Relaxed structures from a DFT study of gaseous Ni(PF3)4; name: tetrakis(trifluorophosphine)nickel

They can include metastable forms and fragments. An ion may have rearranged or come apart. Learned potentials proposed many of the starting structures.

The neutral form of Ni(PF3)4 (12 F, 1 Ni and 4 P atoms, singlet), relaxed in ωB97X-D3(BJ):
17
pbc="F F F"
Ni 0.002 -0.008 -0.004
F 2.405 -1.353 -1.557
P 0.968 -1.578 -0.984
F 1.246 -2.91 -0.213
F 0.316 -2.198 -2.263
F 1.42 -0.383 2.798
P 1.152 0.614 1.623
F 2.627 1.079 1.389
F 0.673 1.835 2.476
F -1.16 1.426 -2.575
P -0.248 1.596 -1.316
F -0.865 2.928 -0.777
F 1.002 2.207 -2.032
F -1.966 -1.491 1.982
P -1.868 -0.64 0.673
F -2.751 -1.551 -0.244
F -2.954 0.429 1.025

The cation of Ni(PF3)4 (12 F, 1 Ni and 4 P atoms, charge +1, doublet), relaxed in ωB97X-D3(BJ):
17
pbc="F F F"
Ni -0.188 0.296 0.165
F 2.385 -1.289 -0.991
P 0.861 -1.423 -0.808
F 0.758 -2.783 -0.09
F 0.411 -1.796 -2.233
F 2.136 -0.536 2.226
P 1.315 0.697 1.786
F 2.444 1.708 1.497
F 0.789 1.217 3.138
F -1.497 1.778 -2.454
P -0.221 1.697 -1.592
F 0.045 3.19 -1.317
F 0.842 1.387 -2.67
F -2.114 -1.547 2.055
P -2.081 -0.775 0.721
F -2.513 -1.883 -0.265
F -3.371 0.062 0.83

The anion of Ni(PF3)4 (12 F, 1 Ni and 4 P atoms, charge -1, doublet), relaxed in ωB97X-D3(BJ):
17
pbc="F F F"
Ni -0.037 0.083 0.129
F 2.634 -1.277 -0.617
P 1.014 -1.817 -0.455
F -0.249 -2.965 -0.303
F 1.007 -2.099 -2.047
F -1.645 2.089 -1.775
P -0.749 0.781 -1.66
F 0.26 1.179 -2.805
F -1.685 -0.127 -2.546
F -1.242 -1.551 2.558
P -1.52 -0.472 1.44
F -2.868 -1.101 0.913
F -2.202 0.585 2.41
F 0.998 2.607 1.77
P 1.399 1.308 0.947
F 2.421 0.755 2.015
F 2.465 2.023 0.028
